Relaxed structures: amorphous Si70Al30 oxynitride with 50% N

A learned potential made each cell by melting and quenching, and DFT then relaxed it at 0 K.

A cell of the glass, with its volume free (Al12N30O31Si29), relaxed in r2SCAN+rVV10:
102
Lattice="10.5019 0 0 0 10.5019 0 0 0 10.5019" pbc="T T T"
N 4.981 7.963 0.207
N 6.947 0.327 0.305
Si 3.691 9.118 0.279
Al 5.205 1.145 0.508
O 2.126 8.226 0.627
Si 10.485 0.79 0.803
Si 8.717 7.225 1.041
N 10.232 4.107 1.111
N 7.482 8.427 1.147
N 5.175 5.547 1.168
O 3.127 3.655 1.275
O 10.236 7.735 1.326
N 4.005 10.385 1.311
N 1.292 1.586 1.42
N 5.741 2.648 1.559
Si 7.801 10.112 1.626
Al 1.414 3.347 1.732
Al 5.936 7.223 1.724
Si 4.627 3.994 1.77
N 9.407 0.031 1.856
Si 1.129 8.211 2.036
Al 2.502 0.483 2.198
N 8.13 6.046 2.157
Si 9.147 4.553 2.347
O 1.484 9.617 2.693
Si 6.863 2.169 2.768
N 7.211 0.402 3.073
N 8.315 3.119 3.12
O 1.57 7.114 3.127
O 10.234 5.24 3.346
O 4.304 3.894 3.496
N 6.025 7.542 3.531
N 1.529 3.369 3.634
Al 9.231 0.197 3.653
O 3.248 1.258 3.687
Si 7.364 6.42 3.773
Si 3.06 2.882 4.042
O 6.707 5.002 3.991
O 9.269 9.047 4.14
O 5.915 2.109 4.205
Al 6.064 0.322 4.521
Si 0.618 4.495 4.48
O 4.63 9.685 4.623
Si 1.843 7.037 4.735
Si 8.791 2.892 4.84
Al 5.805 3.844 4.806
Si 4.95 7.977 4.823
O 3.38 7.519 4.919
N 9.598 1.403 4.97
N 8.489 6.669 5.051
O 1.728 5.466 5.161
Al 3.242 0.283 5.336
Si 9.418 8.092 5.401
O 1.535 0.223 5.506
N 9.734 4.15 5.504
O 3.441 2.669 5.622
O 7.434 3.179 5.753
N 0.591 7.695 5.754
Si 0.327 1.085 6.136
N 4.94 4.838 6.114
O 6.542 0.038 6.161
Si 8.855 5.458 6.209
N 5.794 7.548 6.261
O 0.888 2.508 6.735
Si 4.14 3.548 6.831
N 8.694 8.662 6.841
Al 6.879 8.922 6.866
O 3.916 0.298 6.981
Si 5.721 6.021 7.058
O 5.408 2.617 7.25
O 10.271 0.293 7.441
N 7.407 5.276 7.436
Si 0.646 7.085 7.387
Al 7.114 3.216 7.51
N 9.831 5.988 7.559
O 2.132 6.51 7.651
Al 5.855 0.812 7.802
N 2.938 3.919 7.956
Si 9.616 9.44 8.015
Si 1.616 2.835 8.148
N 7.465 1.674 8.308
O 6.227 9.39 8.404
Si 3.108 5.535 8.481
N 0.372 8.331 8.525
Si 3.406 0.442 8.567
N 4.826 5.963 8.556
O 2.093 1.39 8.668
Si 8.627 5.656 8.724
O 0.67 3.59 9.201
N 2.986 9.408 9.224
N 4.749 1.05 9.291
O 8.654 9.852 9.275
O 8.641 4.165 9.375
Si 8.13 0.936 9.598
Si 1.417 8.988 9.661
O 8.509 6.715 9.956
Si 9.862 3.373 10.146
O 2.938 5.906 10.069
Al 6.573 9.096 10.062
N 9.449 1.75 10.29
Si 4.546 6.283 10.262
O 0.547 10.107 10.336

A cell of the glass, with its volume free (Al12N30O31Si29), relaxed in r2SCAN+rVV10:
102
Lattice="10.5573 0 0 0 10.5573 0 0 0 10.5573" pbc="T T T"
Al 8.287 4.261 0.022
O 1.644 3.242 0.14
O 10.049 0.277 0.321
Al 3.251 3.891 0.279
O 4.437 2.457 0.475
Al 1.038 10.029 0.455
O 2.582 0.412 0.709
O 9.489 3.217 0.674
N 7.332 8.923 0.721
Si 6.086 10.098 0.656
O 6.762 1.043 0.822
O 2.486 7.133 0.754
Si 6.092 2.48 0.882
Si 9.65 6.594 0.914
N 8.066 5.84 0.95
Si 0.399 3.632 1.154
N 0.364 5.434 1.22
Si 1.836 6.068 1.766
O 2.854 4.695 1.928
N 4.957 10.101 2.012
N 9.756 8.011 2.057
O 1.491 9.334 2.071
O 6.558 3.188 2.221
Si 8.108 8.701 2.267
Al 3.11 10.21 2.279
Si 7.231 5.969 2.467
N 0.825 2.999 2.728
O 5.668 5.674 2.765
O 7.38 7.479 3.01
Si 0.607 8.281 3.027
Si 2.361 3.569 3.15
O 3.6 2.526 3.222
N 1.659 6.889 3.23
N 7.558 9.981 3.359
Si 5.796 10.034 3.51
N 8.107 4.948 3.569
Si 7.278 3.438 3.688
N 2.83 0.192 4.059
N 8.384 2.142 4.077
Al 10.198 2.7 4.192
Si 3.937 1.43 4.422
O 2.446 4.543 4.432
O 5.037 8.964 4.362
N 5.743 1.023 4.484
Al 5.497 5.583 4.54
Si 7.797 0.614 4.559
Si 2.371 6.173 4.629
N 0.541 9.028 4.576
N 6.031 3.788 4.809
O 9.62 6.96 4.775
O 10.258 4.315 4.9
Si 9.069 5.418 4.902
O 3.931 6.579 4.872
Si 1.471 10.411 5.04
O 0.556 1.296 5.17
Si 5.733 2.43 5.736
N 6.282 6.784 5.714
Si 0.166 7.727 5.732
Al 4.943 7.964 5.719
N 4.031 2.235 5.917
N 1.461 6.63 5.964
N 8.174 0.096 6.195
N 8.411 5.356 6.513
O 1.869 10.033 6.583
N 9.35 2.676 6.809
Al 0.362 1.856 6.929
Si 3.254 3.102 7.125
Si 7.015 6.239 7.083
O 4.703 9.007 7.117
Si 8.134 1.551 7.219
N 6.619 2.279 7.15
N 3.145 4.836 7.183
N 10.164 8.178 7.247
Al 8.517 9.053 7.228
O 1.862 2.468 7.402
Si 9.352 4.259 7.4
Si 1.636 5.647 7.369
O 0.325 4.718 7.632
N 5.999 5.202 8.036
O 7.452 7.65 8.01
Si 1.528 10.218 8.182
N 0.188 0.656 8.254
Si 4.399 4.872 8.392
O 4.317 3.129 8.461
Al 6.73 3.572 8.452
O 3.124 0.115 8.618
Si 4.372 9.396 8.623
N 1.645 6.66 8.715
O 8.46 4.234 8.807
Si 0.311 7.769 8.831
O 8.306 1.434 8.881
O 8.638 9.608 8.922
O 3.973 8.002 9.347
Si 9.489 0.42 9.374
N 1.211 9.104 9.425
Al 8.044 8.123 9.743
Si 2.96 6.827 9.784
N 5.229 10.309 9.759
N 3.797 5.341 9.889
N 9.656 7.235 9.9
Al 3.831 0.918 10.134
O 6.69 3.436 10.258
